Relaxed structures from a DFT study of the etch step (*Si)2(*SiH)Si(OCH3) + H2O(g) → (*Si)2Si(OCH3)(OH) + *SiH2 (H2O breaking the Si-Si dimer bond) on Si(100)-(2×1), with one H on each dimer atom

They can include metastable forms, forms that only their symmetry keeps from distorting, and reference structures, such as a clean host or a free molecule. Many lattices were held, and may come from another functional. Learned potentials proposed many of the starting structures, and made any amorphous part.

A slab (1 C, 26 H, 1 O and 56 Si atoms), relaxed in r2SCAN+rVV10 with the first 32 atoms held:
84
Lattice="10.8715 0 0 0 10.8715 0 0 0 25" pbc="T T F"
H 0.806 0.806 6.005
H 6.239 0.804 6
H 1.912 1.912 6.005
H 7.35 1.914 6
H 3.524 3.524 6.005
H 8.957 3.522 6
H 4.63 4.63 6.005
H 10.068 4.632 6
H 0.804 6.239 6
H 6.242 6.242 6.005
H 7.348 7.348 6.005
H 1.914 7.35 6
H 3.522 8.957 6
H 8.959 8.959 6.005
H 4.632 10.068 6
H 10.066 10.066 6.005
Si 0 0 6.928
Si 5.436 0 6.928
Si 2.718 2.718 6.928
Si 8.154 2.718 6.928
Si 0 5.436 6.928
Si 5.436 5.436 6.928
Si 2.718 8.154 6.928
Si 8.154 8.154 6.928
Si 4.077 1.359 8.287
Si 9.513 1.359 8.287
Si 1.359 4.077 8.287
Si 6.795 4.077 8.287
Si 4.077 6.795 8.287
Si 9.513 6.795 8.287
Si 1.359 9.513 8.287
Si 6.795 9.513 8.287
Si 8.131 0.022 9.642
Si 5.46 2.694 9.642
Si 10.849 2.742 9.642
Si 8.175 5.414 9.641
Si 2.695 5.459 9.643
Si 0.024 8.13 9.642
Si 5.412 8.176 9.642
Si 2.74 10.85 9.641
Si 1.362 1.362 10.916
Si 4.077 4.075 10.914
Si 6.792 6.792 10.918
Si 9.512 9.511 10.915
Si 6.796 1.358 11.082
Si 9.513 4.08 11.077
Si 1.36 6.796 11.082
Si 4.073 9.51 11.079
Si 0.002 -0.001 12.227
Si 2.723 2.718 12.234
Si 5.434 5.429 12.234
Si 8.154 8.151 12.23
Si 8.16 2.718 12.477
Si 0.001 5.435 12.48
Si 2.719 8.152 12.484
Si 5.434 10.865 12.476
Si 9.594 1.285 13.715
Si 4.006 1.426 13.72
Si 1.438 4.006 13.723
Si 6.726 4.148 13.719
Si 4.147 6.712 13.727
Si 9.437 6.87 13.724
Si 6.866 9.432 13.717
Si 1.282 9.59 13.723
Si 2.211 0.508 14.94
Si 0.51 2.212 14.937
Si 4.956 3.196 14.941
Si 3.257 4.891 14.95
Si 7.646 5.94 14.939
Si 5.942 7.641 14.938
Si 10.351 8.675 14.935
Si 8.651 10.374 14.927
H 2.586 0.13 16.335
H 0.129 2.587 16.331
H 5.328 2.826 16.338
H 8.024 5.563 16.334
H 0.948 5.986 16.31
H 5.568 8.021 16.332
H 10.705 8.324 16.342
H 8.278 10.749 16.323
O 2.887 5.243 16.525
H 2.227 7.219 16.456
C 1.901 6.229 16.801
H 1.743 6.263 17.88

A slab (1 C, 26 H, 1 O and 56 Si atoms), relaxed in r2SCAN+rVV10 with the first 32 atoms held:
84
Lattice="10.8715 0 0 0 10.8715 0 0 0 25" pbc="T T F"
H 0.806 0.806 6.005
H 6.239 0.804 6
H 1.912 1.912 6.005
H 7.35 1.914 6
H 3.524 3.524 6.005
H 8.957 3.522 6
H 4.63 4.63 6.005
H 10.068 4.632 6
H 0.804 6.239 6
H 6.242 6.242 6.005
H 7.348 7.348 6.005
H 1.914 7.35 6
H 3.522 8.957 6
H 8.959 8.959 6.005
H 4.632 10.068 6
H 10.066 10.066 6.005
Si 0 0 6.928
Si 5.436 0 6.928
Si 2.718 2.718 6.928
Si 8.154 2.718 6.928
Si 0 5.436 6.928
Si 5.436 5.436 6.928
Si 2.718 8.154 6.928
Si 8.154 8.154 6.928
Si 4.077 1.359 8.287
Si 9.513 1.359 8.287
Si 1.359 4.077 8.287
Si 6.795 4.077 8.287
Si 4.077 6.795 8.287
Si 9.513 6.795 8.287
Si 1.359 9.513 8.287
Si 6.795 9.513 8.287
Si 8.13 0.023 9.642
Si 5.46 2.695 9.642
Si 10.848 2.742 9.641
Si 8.171 5.414 9.643
Si 2.695 5.459 9.642
Si 0.025 8.13 9.641
Si 5.412 8.177 9.643
Si 2.741 10.848 9.64
Si 1.36 1.358 10.912
Si 4.077 4.077 10.916
Si 6.787 6.792 10.922
Si 9.513 9.51 10.912
Si 6.796 1.359 11.082
Si 9.509 4.077 11.077
Si 1.362 6.796 11.082
Si 4.076 9.512 11.08
Si 2.724 2.711 12.226
Si 5.428 5.432 12.243
Si 8.157 8.15 12.226
Si 0 10.87 12.225
Si 8.157 2.717 12.482
Si 10.867 5.436 12.473
Si 2.721 8.155 12.485
Si 5.437 10.869 12.479
Si 9.592 1.279 13.719
Si 4.006 1.432 13.722
Si 1.423 3.991 13.702
Si 6.721 4.147 13.725
Si 4.141 6.717 13.742
Si 9.439 6.87 13.72
Si 6.876 9.435 13.712
Si 1.282 9.591 13.717
Si 2.211 0.508 14.937
Si 0.507 2.209 14.937
Si 4.931 3.224 14.936
Si 3.19 4.91 14.939
Si 7.649 5.94 14.937
Si 5.952 7.648 14.931
Si 10.368 8.66 14.937
Si 8.664 10.361 14.934
H 2.585 0.128 16.331
H 0.129 2.591 16.329
H 5.299 2.846 16.335
H 8.022 5.57 16.335
H 5.604 8.046 16.327
H 10.745 8.284 16.332
H 8.284 10.737 16.328
O 2.63 5.235 16.46
H 3.566 6.881 17.317
H 4.439 5.338 17.506
C 3.445 5.804 17.477
H 2.951 5.638 18.436

A slab (1 C, 26 H, 1 O and 56 Si atoms), relaxed in r2SCAN+rVV10 with the first 32 atoms held:
84
Lattice="10.8715 0 0 0 10.8715 0 0 0 25" pbc="T T F"
H 0.806 0.806 6.005
H 6.239 0.804 6
H 1.912 1.912 6.005
H 7.35 1.914 6
H 3.524 3.524 6.005
H 8.957 3.522 6
H 4.63 4.63 6.005
H 10.068 4.632 6
H 0.804 6.239 6
H 6.242 6.242 6.005
H 7.348 7.348 6.005
H 1.914 7.35 6
H 3.522 8.957 6
H 8.959 8.959 6.005
H 4.632 10.068 6
H 10.066 10.066 6.005
Si 0 0 6.928
Si 5.436 0 6.928
Si 2.718 2.718 6.928
Si 8.154 2.718 6.928
Si 0 5.436 6.928
Si 5.436 5.436 6.928
Si 2.718 8.154 6.928
Si 8.154 8.154 6.928
Si 4.077 1.359 8.287
Si 9.513 1.359 8.287
Si 1.359 4.077 8.287
Si 6.795 4.077 8.287
Si 4.077 6.795 8.287
Si 9.513 6.795 8.287
Si 1.359 9.513 8.287
Si 6.795 9.513 8.287
Si 8.131 0.023 9.642
Si 5.459 2.694 9.642
Si 10.85 2.741 9.642
Si 8.175 5.413 9.641
Si 2.695 5.459 9.643
Si 0.023 8.13 9.642
Si 5.412 8.176 9.642
Si 2.74 10.85 9.642
Si 1.362 1.363 10.918
Si 4.077 4.075 10.915
Si 6.792 6.792 10.918
Si 9.512 9.511 10.915
Si 6.796 1.358 11.081
Si 9.513 4.079 11.078
Si 1.359 6.795 11.082
Si 4.073 9.51 11.078
Si 2.723 2.72 12.236
Si 5.434 5.43 12.233
Si 8.154 8.151 12.23
Si 0.002 10.87 12.226
Si 8.16 2.718 12.477
Si 0 5.434 12.481
Si 2.718 8.152 12.483
Si 5.435 10.865 12.476
Si 9.593 1.284 13.715
Si 4.005 1.425 13.719
Si 1.437 4.007 13.727
Si 6.725 4.147 13.718
Si 4.148 6.713 13.725
Si 9.436 6.869 13.724
Si 6.867 9.432 13.718
Si 1.281 9.588 13.723
Si 2.211 0.506 14.939
Si 0.509 2.21 14.937
Si 4.956 3.196 14.939
Si 7.645 5.939 14.939
Si 5.941 7.642 14.938
Si 10.351 8.673 14.935
Si 8.652 10.374 14.929
Si 3.259 4.894 14.951
H 2.587 0.127 16.333
H 0.128 2.582 16.332
H 5.327 2.826 16.336
H 8.023 5.562 16.334
H 5.566 8.021 16.332
H 10.706 8.321 16.342
H 8.279 10.749 16.325
H 0.961 5.987 16.382
O 2.908 5.245 16.529
H 2.245 7.222 16.47
C 1.932 6.233 16.834
H 1.817 6.275 17.918

A slab (1 C, 28 H, 2 O and 56 Si atoms), relaxed in r2SCAN+rVV10 with the first 32 atoms held:
87
Lattice="10.8715 0 0 0 10.8715 0 0 0 25" pbc="T T F"
H 0.806 0.806 6.005
H 6.239 0.804 6
H 1.912 1.912 6.005
H 7.35 1.914 6
H 3.524 3.524 6.005
H 8.957 3.522 6
H 4.63 4.63 6.005
H 10.068 4.632 6
H 0.804 6.239 6
H 6.242 6.242 6.005
H 7.348 7.348 6.005
H 1.914 7.35 6
H 3.522 8.957 6
H 8.959 8.959 6.005
H 4.632 10.068 6
H 10.066 10.066 6.005
Si 0 0 6.928
Si 5.436 0 6.928
Si 2.718 2.718 6.928
Si 8.154 2.718 6.928
Si 0 5.436 6.928
Si 5.436 5.436 6.928
Si 2.718 8.154 6.928
Si 8.154 8.154 6.928
Si 4.077 1.359 8.287
Si 9.513 1.359 8.287
Si 1.359 4.077 8.287
Si 6.795 4.077 8.287
Si 4.077 6.795 8.287
Si 9.513 6.795 8.287
Si 1.359 9.513 8.287
Si 6.795 9.513 8.287
Si 8.129 0.024 9.641
Si 5.459 2.696 9.643
Si 10.85 2.742 9.642
Si 8.172 5.414 9.642
Si 2.696 5.456 9.643
Si 0.027 8.127 9.64
Si 5.411 8.179 9.642
Si 2.741 10.85 9.64
Si 1.362 1.36 10.916
Si 4.075 4.074 10.921
Si 6.787 6.794 10.918
Si 9.514 9.51 10.907
Si 6.793 1.36 11.083
Si 9.51 4.077 11.077
Si 1.362 6.793 11.083
Si 4.076 9.517 11.081
Si 2.728 2.706 12.241
Si 5.429 5.434 12.239
Si 8.16 8.149 12.221
Si -0.001 10.869 12.22
Si 5.432 0.004 12.485
Si 8.154 2.719 12.479
Si -0.001 5.431 12.478
Si 2.718 8.159 12.479
Si 9.59 1.28 13.711
Si 1.426 3.987 13.716
Si 6.716 4.148 13.721
Si 4.147 6.73 13.733
Si 9.441 6.87 13.718
Si 6.881 9.438 13.702
Si 1.284 9.596 13.713
Si 4.007 1.434 13.751
Si 0.503 2.196 14.94
Si 3.206 4.925 14.928
Si 7.65 5.94 14.93
Si 5.961 7.655 14.924
Si 10.37 8.662 14.931
Si 8.664 10.362 14.928
Si 2.21 0.498 14.957
Si 4.939 3.231 14.958
H 2.565 0.07 16.339
H 0.077 2.574 16.32
H 8.021 5.572 16.33
H 5.618 8.057 16.32
H 10.749 8.288 16.326
H 8.275 10.735 16.32
H 5.338 2.887 16.351
O 2.645 5.292 16.461
H 3.274 7.213 16.954
H 2.541 3.622 17.314
C 3.333 6.188 17.334
H 4.388 5.909 17.441
O 2.765 2.704 17.548
H 1.951 2.331 17.899
H 2.851 6.137 18.312

A slab (1 C, 28 H, 2 O and 56 Si atoms), relaxed in r2SCAN+rVV10 with the first 32 atoms held:
87
Lattice="10.8715 0 0 0 10.8715 0 0 0 25" pbc="T T F"
H 0.806 0.806 6.005
H 6.239 0.804 6
H 1.912 1.912 6.005
H 7.35 1.914 6
H 3.524 3.524 6.005
H 8.957 3.522 6
H 4.63 4.63 6.005
H 10.068 4.632 6
H 0.804 6.239 6
H 6.242 6.242 6.005
H 7.348 7.348 6.005
H 1.914 7.35 6
H 3.522 8.957 6
H 8.959 8.959 6.005
H 4.632 10.068 6
H 10.066 10.066 6.005
Si 0 0 6.928
Si 5.436 0 6.928
Si 2.718 2.718 6.928
Si 8.154 2.718 6.928
Si 0 5.436 6.928
Si 5.436 5.436 6.928
Si 2.718 8.154 6.928
Si 8.154 8.154 6.928
Si 4.077 1.359 8.287
Si 9.513 1.359 8.287
Si 1.359 4.077 8.287
Si 6.795 4.077 8.287
Si 4.077 6.795 8.287
Si 9.513 6.795 8.287
Si 1.359 9.513 8.287
Si 6.795 9.513 8.287
Si 8.129 0.025 9.642
Si 5.46 2.693 9.645
Si 10.87 2.734 9.643
Si 8.16 5.419 9.638
Si 2.693 5.461 9.645
Si 0.022 8.132 9.64
Si 5.419 8.155 9.642
Si 2.734 10.867 9.641
Si 4.076 4.078 10.919
Si 9.511 9.512 10.914
Si 1.392 1.387 10.963
Si 9.515 4.08 11.033
Si 6.77 6.762 10.957
Si 4.072 9.509 11.035
Si 6.795 1.359 11.086
Si 1.355 6.799 11.083
Si 0.006 0.005 12.226
Si 8.145 8.148 12.225
Si 2.76 2.766 12.307
Si 5.401 5.389 12.3
Si 8.183 2.741 12.446
Si 10.833 5.436 12.447
Si 5.414 10.841 12.443
Si 2.722 8.186 12.452
Si 9.587 1.289 13.701
Si 4.03 1.395 13.739
Si 1.373 4.035 13.726
Si 6.759 4.121 13.749
Si 4.136 6.771 13.716
Si 9.425 6.869 13.714
Si 6.862 9.437 13.704
Si 1.277 9.589 13.718
Si 2.204 0.505 14.941
Si 0.494 2.208 14.937
Si 5.949 7.655 14.939
Si 10.346 8.663 14.918
Si 8.659 10.366 14.904
Si 5.688 2.461 15.023
Si 2.715 5.449 15.029
Si 7.648 5.945 14.951
H 6.733 1.398 15.12
O 1.701 6.389 15.931
O 3.733 4.62 16.035
H 2.562 0.134 16.345
H 0.115 2.567 16.337
H 8.03 5.589 16.35
H 5.58 8.041 16.333
H 10.651 8.337 16.337
H 8.304 10.724 16.309
H 5.352 2.771 16.433
H 2.612 8.202 16.412
H 3.354 3.928 16.588
C 2.254 7.286 16.897
H 3.085 6.823 17.439
H 1.466 7.548 17.604

A slab (1 C, 28 H, 2 O and 56 Si atoms), relaxed in r2SCAN+rVV10 with the first 32 atoms held:
87
Lattice="10.8715 0 0 0 10.8715 0 0 0 25" pbc="T T F"
H 0.806 0.806 6.005
H 6.239 0.804 6
H 1.912 1.912 6.005
H 7.35 1.914 6
H 3.524 3.524 6.005
H 8.957 3.522 6
H 4.63 4.63 6.005
H 10.068 4.632 6
H 0.804 6.239 6
H 6.242 6.242 6.005
H 7.348 7.348 6.005
H 1.914 7.35 6
H 3.522 8.957 6
H 8.959 8.959 6.005
H 4.632 10.068 6
H 10.066 10.066 6.005
Si 0 0 6.928
Si 5.436 0 6.928
Si 2.718 2.718 6.928
Si 8.154 2.718 6.928
Si 0 5.436 6.928
Si 5.436 5.436 6.928
Si 2.718 8.154 6.928
Si 8.154 8.154 6.928
Si 4.077 1.359 8.287
Si 9.513 1.359 8.287
Si 1.359 4.077 8.287
Si 6.795 4.077 8.287
Si 4.077 6.795 8.287
Si 9.513 6.795 8.287
Si 1.359 9.513 8.287
Si 6.795 9.513 8.287
Si 8.129 0.022 9.642
Si 5.458 2.694 9.642
Si 10.852 2.741 9.642
Si 8.177 5.413 9.64
Si 2.695 5.457 9.643
Si 0.023 8.129 9.642
Si 5.412 8.178 9.641
Si 2.74 10.852 9.642
Si 1.362 1.363 10.92
Si 4.074 4.072 10.918
Si 6.794 6.795 10.913
Si 9.511 9.511 10.913
Si 6.793 1.358 11.082
Si 9.516 4.079 11.077
Si 1.359 6.793 11.082
Si 4.074 9.513 11.078
Si 2.722 2.716 12.248
Si 5.437 5.431 12.224
Si 8.154 8.151 12.229
Si 0 10.87 12.223
Si 8.162 2.716 12.471
Si 0.003 5.431 12.485
Si 2.714 8.156 12.478
Si 5.431 10.868 12.482
Si 9.598 1.289 13.711
Si 3.998 1.419 13.739
Si 1.432 3.998 13.742
Si 6.73 4.15 13.706
Si 4.153 6.723 13.713
Si 9.438 6.871 13.723
Si 6.869 9.435 13.717
Si 1.284 9.596 13.719
Si 4.963 3.203 14.931
Si 3.268 4.905 14.929
Si 7.646 5.938 14.934
Si 5.945 7.643 14.935
Si 10.354 8.678 14.929
Si 8.654 10.379 14.924
Si 2.203 0.501 14.966
Si 0.501 2.204 14.962
H 2.577 0.06 16.339
H 0.068 2.583 16.335
H 5.373 2.86 16.326
H 8.019 5.558 16.33
H 5.562 8.016 16.329
H 10.707 8.327 16.337
H 8.283 10.752 16.321
H 0.983 6.027 16.401
H 2.275 7.257 16.396
O 2.929 5.281 16.524
C 1.964 6.292 16.816
H 2.776 3.608 17.364
O 2.642 2.65 17.463
H 3.461 2.324 17.85
H 1.883 6.383 17.9

A slab (1 C, 28 H, 2 O and 56 Si atoms), relaxed in r2SCAN+rVV10 with the first 32 atoms held:
87
Lattice="10.8715 0 0 0 10.8715 0 0 0 25" pbc="T T F"
H 0.806 0.806 6.005
H 6.239 0.804 6
H 1.912 1.912 6.005
H 7.35 1.914 6
H 3.524 3.524 6.005
H 8.957 3.522 6
H 4.63 4.63 6.005
H 10.068 4.632 6
H 0.804 6.239 6
H 6.242 6.242 6.005
H 7.348 7.348 6.005
H 1.914 7.35 6
H 3.522 8.957 6
H 8.959 8.959 6.005
H 4.632 10.068 6
H 10.066 10.066 6.005
Si 0 0 6.928
Si 5.436 0 6.928
Si 2.718 2.718 6.928
Si 8.154 2.718 6.928
Si 0 5.436 6.928
Si 5.436 5.436 6.928
Si 2.718 8.154 6.928
Si 8.154 8.154 6.928
Si 4.077 1.359 8.287
Si 9.513 1.359 8.287
Si 1.359 4.077 8.287
Si 6.795 4.077 8.287
Si 4.077 6.795 8.287
Si 9.513 6.795 8.287
Si 1.359 9.513 8.287
Si 6.795 9.513 8.287
Si 8.129 0.023 9.641
Si 5.458 2.696 9.643
Si 10.85 2.741 9.642
Si 8.173 5.414 9.643
Si 2.696 5.457 9.643
Si 0.026 8.128 9.64
Si 5.412 8.178 9.642
Si 2.742 10.85 9.641
Si 1.363 1.36 10.916
Si 4.076 4.075 10.92
Si 6.789 6.794 10.919
Si 9.514 9.51 10.906
Si 6.793 1.36 11.082
Si 9.511 4.076 11.077
Si 1.363 6.794 11.082
Si 4.078 9.516 11.082
Si 2.728 2.708 12.24
Si 5.43 5.434 12.24
Si 8.16 8.15 12.222
Si 0 10.868 12.219
Si 5.434 0.003 12.486
Si 8.154 2.719 12.478
Si -0.001 5.433 12.476
Si 2.719 8.158 12.48
Si 9.591 1.279 13.708
Si 4.006 1.433 13.748
Si 1.427 3.991 13.716
Si 6.718 4.147 13.721
Si 4.148 6.73 13.734
Si 9.441 6.87 13.718
Si 6.883 9.439 13.708
Si 1.284 9.596 13.713
Si 0.502 2.198 14.937
Si 3.208 4.923 14.929
Si 7.651 5.938 14.931
Si 5.962 7.653 14.927
Si 10.371 8.661 14.931
Si 8.669 10.364 14.932
Si 2.209 0.499 14.956
Si 4.941 3.228 14.955
H 2.562 0.077 16.34
H 0.074 2.58 16.315
H 8.022 5.568 16.33
H 5.617 8.056 16.322
H 10.75 8.285 16.326
H 8.293 10.742 16.326
H 5.332 2.88 16.35
O 2.66 5.282 16.468
H 3.372 7.143 17.066
H 2.506 3.612 17.312
H 4.462 5.773 17.415
C 3.414 6.093 17.372
O 2.723 2.701 17.577
H 1.892 2.328 17.885
H 2.971 5.986 18.364

A slab (1 C, 28 H, 2 O and 56 Si atoms), relaxed in r2SCAN+rVV10 with the first 32 atoms held:
87
Lattice="10.8715 0 0 0 10.8715 0 0 0 25" pbc="T T F"
H 0.806 0.806 6.005
H 6.239 0.804 6
H 1.912 1.912 6.005
H 7.35 1.914 6
H 3.524 3.524 6.005
H 8.957 3.522 6
H 4.63 4.63 6.005
H 10.068 4.632 6
H 0.804 6.239 6
H 6.242 6.242 6.005
H 7.348 7.348 6.005
H 1.914 7.35 6
H 3.522 8.957 6
H 8.959 8.959 6.005
H 4.632 10.068 6
H 10.066 10.066 6.005
Si 0 0 6.928
Si 5.436 0 6.928
Si 2.718 2.718 6.928
Si 8.154 2.718 6.928
Si 0 5.436 6.928
Si 5.436 5.436 6.928
Si 2.718 8.154 6.928
Si 8.154 8.154 6.928
Si 4.077 1.359 8.287
Si 9.513 1.359 8.287
Si 1.359 4.077 8.287
Si 6.795 4.077 8.287
Si 4.077 6.795 8.287
Si 9.513 6.795 8.287
Si 1.359 9.513 8.287
Si 6.795 9.513 8.287
Si 8.129 0.023 9.642
Si 5.458 2.694 9.642
Si 10.851 2.742 9.642
Si 8.176 5.414 9.64
Si 2.695 5.457 9.643
Si 0.023 8.129 9.642
Si 5.411 8.178 9.642
Si 2.74 10.852 9.641
Si 1.363 1.363 10.92
Si 4.075 4.072 10.917
Si 6.794 6.795 10.913
Si 9.511 9.511 10.912
Si 6.793 1.358 11.083
Si 9.515 4.08 11.078
Si 1.359 6.793 11.082
Si 4.073 9.514 11.079
Si 10.87 0 12.223
Si 2.725 2.714 12.246
Si 5.437 5.432 12.225
Si 8.154 8.152 12.229
Si 8.158 2.721 12.473
Si 0.002 5.433 12.484
Si 2.715 8.156 12.478
Si 5.429 10.87 12.482
Si 9.59 1.287 13.711
Si 4.005 1.426 13.743
Si 1.438 4.002 13.734
Si 6.722 4.149 13.711
Si 4.153 6.722 13.712
Si 9.436 6.872 13.725
Si 6.866 9.434 13.714
Si 1.281 9.596 13.717
Si 0.507 2.201 14.942
Si 3.272 4.902 14.928
Si 7.644 5.939 14.935
Si 5.943 7.644 14.935
Si 10.351 8.68 14.929
Si 8.649 10.377 14.924
Si 2.21 0.498 14.958
Si 4.966 3.201 14.953
H 2.564 0.064 16.338
H 0.085 2.576 16.325
H 5.374 2.86 16.342
H 8.019 5.561 16.33
H 2.242 7.265 16.295
H 5.562 8.022 16.328
H 10.706 8.335 16.338
H 8.272 10.749 16.32
H 0.956 6.031 16.359
O 2.906 5.3 16.512
C 1.938 6.317 16.758
H 2.803 3.614 17.384
O 2.855 2.647 17.474
H 1.996 2.382 17.815
H 1.859 6.459 17.837

A slab (1 C, 28 H, 2 O and 56 Si atoms), relaxed in r2SCAN+rVV10 with the first 32 atoms held:
87
Lattice="10.8715 0 0 0 10.8715 0 0 0 25" pbc="T T F"
H 0.806 0.806 6.005
H 6.239 0.804 6
H 1.912 1.912 6.005
H 7.35 1.914 6
H 3.524 3.524 6.005
H 8.957 3.522 6
H 4.63 4.63 6.005
H 10.068 4.632 6
H 0.804 6.239 6
H 6.242 6.242 6.005
H 7.348 7.348 6.005
H 1.914 7.35 6
H 3.522 8.957 6
H 8.959 8.959 6.005
H 4.632 10.068 6
H 10.066 10.066 6.005
Si 0 0 6.928
Si 5.436 0 6.928
Si 2.718 2.718 6.928
Si 8.154 2.718 6.928
Si 0 5.436 6.928
Si 5.436 5.436 6.928
Si 2.718 8.154 6.928
Si 8.154 8.154 6.928
Si 4.077 1.359 8.287
Si 9.513 1.359 8.287
Si 1.359 4.077 8.287
Si 6.795 4.077 8.287
Si 4.077 6.795 8.287
Si 9.513 6.795 8.287
Si 1.359 9.513 8.287
Si 6.795 9.513 8.287
Si 8.13 0.025 9.641
Si 5.458 2.695 9.643
Si 10.847 2.742 9.642
Si 8.175 5.413 9.641
Si 2.697 5.458 9.643
Si 0.026 8.127 9.64
Si 5.413 8.175 9.642
Si 2.74 10.852 9.642
Si 1.361 1.366 10.918
Si 4.078 4.078 10.92
Si 6.794 6.792 10.916
Si 9.513 9.51 10.906
Si 6.795 1.361 11.082
Si 9.508 4.076 11.08
Si 1.361 6.792 11.082
Si 4.077 9.513 11.077
Si 2.72 2.724 12.241
Si 5.446 5.426 12.239
Si 8.156 8.154 12.222
Si 0.004 10.865 12.219
Si 8.151 2.721 12.487
Si 10.867 5.435 12.478
Si 2.721 8.155 12.479
Si 5.435 10.87 12.476
Si 9.589 1.272 13.703
Si 4.007 1.434 13.72
Si 1.424 4.007 13.733
Si 6.719 4.147 13.747
Si 4.164 6.726 13.716
Si 9.431 6.869 13.713
Si 6.874 9.437 13.711
Si 1.282 9.586 13.717
Si 2.214 0.502 14.931
Si 0.501 2.192 14.925
Si 3.233 4.943 14.928
Si 5.957 7.65 14.937
Si 10.364 8.655 14.931
Si 8.664 10.361 14.93
Si 4.927 3.21 14.954
Si 7.655 5.943 14.955
H 2.582 0.131 16.33
H 0.097 2.535 16.32
H 5.279 2.813 16.346
H 8.081 5.589 16.338
H 5.577 8.073 16.319
H 10.742 8.277 16.326
H 8.291 10.75 16.322
O 2.877 5.49 16.466
H 1.053 4.721 17.108
H 4.556 5.638 17.296
H 2.463 3.675 17.428
C 2.11 4.713 17.389
O 5.463 5.404 17.56
H 5.857 6.232 17.848
H 2.224 5.162 18.377

A slab (1 C, 28 H, 2 O and 56 Si atoms), relaxed in r2SCAN+rVV10 with the first 32 atoms held:
87
Lattice="10.8715 0 0 0 10.8715 0 0 0 25" pbc="T T F"
H 0.806 0.806 6.005
H 6.239 0.804 6
H 1.912 1.912 6.005
H 7.35 1.914 6
H 3.524 3.524 6.005
H 8.957 3.522 6
H 4.63 4.63 6.005
H 10.068 4.632 6
H 0.804 6.239 6
H 6.242 6.242 6.005
H 7.348 7.348 6.005
H 1.914 7.35 6
H 3.522 8.957 6
H 8.959 8.959 6.005
H 4.632 10.068 6
H 10.066 10.066 6.005
Si 0 0 6.928
Si 5.436 0 6.928
Si 2.718 2.718 6.928
Si 8.154 2.718 6.928
Si 0 5.436 6.928
Si 5.436 5.436 6.928
Si 2.718 8.154 6.928
Si 8.154 8.154 6.928
Si 4.077 1.359 8.287
Si 9.513 1.359 8.287
Si 1.359 4.077 8.287
Si 6.795 4.077 8.287
Si 4.077 6.795 8.287
Si 9.513 6.795 8.287
Si 1.359 9.513 8.287
Si 6.795 9.513 8.287
Si 8.129 0.025 9.642
Si -0.001 2.732 9.644
Si 5.46 2.693 9.645
Si 8.16 5.419 9.638
Si 2.693 5.461 9.645
Si 0.022 8.132 9.639
Si 5.421 8.154 9.643
Si 2.734 10.867 9.64
Si 4.077 4.078 10.918
Si 9.511 9.512 10.913
Si 1.392 1.385 10.963
Si 9.514 4.079 11.033
Si 6.772 6.761 10.957
Si 4.074 9.51 11.033
Si 6.795 1.36 11.086
Si 1.355 6.799 11.081
Si 0.006 0.004 12.226
Si 8.146 8.147 12.224
Si 2.759 2.766 12.306
Si 5.401 5.389 12.299
Si 8.183 2.74 12.446
Si 10.834 5.436 12.445
Si 2.722 8.187 12.447
Si 5.415 10.84 12.443
Si 9.587 1.288 13.701
Si 4.03 1.395 13.739
Si 1.373 4.037 13.725
Si 6.758 4.12 13.749
Si 4.135 6.774 13.711
Si 9.426 6.867 13.713
Si 6.865 9.437 13.703
Si 1.277 9.587 13.718
Si 2.203 0.506 14.939
Si 0.494 2.21 14.936
Si 5.948 7.655 14.936
Si 10.348 8.661 14.92
Si 8.661 10.364 14.905
Si 5.69 2.458 15.023
Si 2.722 5.446 15.025
Si 7.647 5.945 14.95
H 6.735 1.394 15.111
O 1.715 6.374 15.946
O 3.757 4.614 16.011
H 2.558 0.134 16.344
H 0.118 2.569 16.337
H 8.03 5.594 16.35
H 5.58 8.04 16.331
H 10.656 8.335 16.338
H 8.307 10.72 16.311
H 5.359 2.763 16.436
H 2.56 8.226 16.391
H 3.383 3.941 16.588
C 2.276 7.291 16.888
H 3.159 6.868 17.38
H 1.517 7.511 17.641

A slab (1 C, 28 H, 2 O and 56 Si atoms), relaxed in r2SCAN+rVV10 with the first 32 atoms held:
87
Lattice="10.8715 0 0 0 10.8715 0 0 0 25" pbc="T T F"
H 0.806 0.806 6.005
H 6.239 0.804 6
H 1.912 1.912 6.005
H 7.35 1.914 6
H 3.524 3.524 6.005
H 8.957 3.522 6
H 4.63 4.63 6.005
H 10.068 4.632 6
H 0.804 6.239 6
H 6.242 6.242 6.005
H 7.348 7.348 6.005
H 1.914 7.35 6
H 3.522 8.957 6
H 8.959 8.959 6.005
H 4.632 10.068 6
H 10.066 10.066 6.005
Si 0 0 6.928
Si 5.436 0 6.928
Si 2.718 2.718 6.928
Si 8.154 2.718 6.928
Si 0 5.436 6.928
Si 5.436 5.436 6.928
Si 2.718 8.154 6.928
Si 8.154 8.154 6.928
Si 4.077 1.359 8.287
Si 9.513 1.359 8.287
Si 1.359 4.077 8.287
Si 6.795 4.077 8.287
Si 4.077 6.795 8.287
Si 9.513 6.795 8.287
Si 1.359 9.513 8.287
Si 6.795 9.513 8.287
Si 8.132 0.022 9.64
Si 0 2.732 9.642
Si 5.459 2.693 9.644
Si 8.159 5.42 9.638
Si 2.692 5.462 9.645
Si 0.024 8.13 9.641
Si 5.417 8.157 9.641
Si 2.734 10.866 9.644
Si 4.076 4.078 10.916
Si 9.514 9.513 10.914
Si 1.39 1.387 10.966
Si 9.52 4.083 11.029
Si 6.769 6.766 10.952
Si 4.066 9.5 11.039
Si 6.796 1.356 11.079
Si 1.358 6.8 11.086
Si 0.01 0.001 12.23
Si 8.143 8.149 12.221
Si 2.752 2.777 12.308
Si 5.397 5.395 12.292
Si 8.196 2.73 12.431
Si 10.839 5.435 12.448
Si 5.417 10.834 12.435
Si 2.726 8.171 12.469
Si 9.592 1.289 13.702
Si 4.018 1.383 13.719
Si 1.374 4.044 13.745
Si 6.78 4.13 13.713
Si 4.13 6.739 13.741
Si 9.428 6.873 13.707
Si 6.858 9.434 13.702
Si 1.278 9.585 13.729
Si 2.2 0.508 14.948
Si 0.492 2.213 14.946
Si 7.656 5.945 14.944
Si 5.948 7.648 14.937
Si 10.335 8.668 14.919
Si 8.651 10.369 14.897
Si 5.664 2.493 14.972
Si 2.661 5.477 15.098
H 6.686 1.468 15.323
O 1.645 6.542 15.837
H 4.098 4.082 16.229
H 2.575 0.14 16.346
H 0.106 2.564 16.344
H 5.206 2.965 16.316
H 8.039 5.575 16.338
H 5.593 8.03 16.336
H 10.599 8.355 16.346
H 8.293 10.728 16.301
O 3.386 4.72 16.36
H 2.584 8.304 16.431
C 2.171 7.387 16.868
H 2.949 6.876 17.441
H 1.353 7.654 17.538
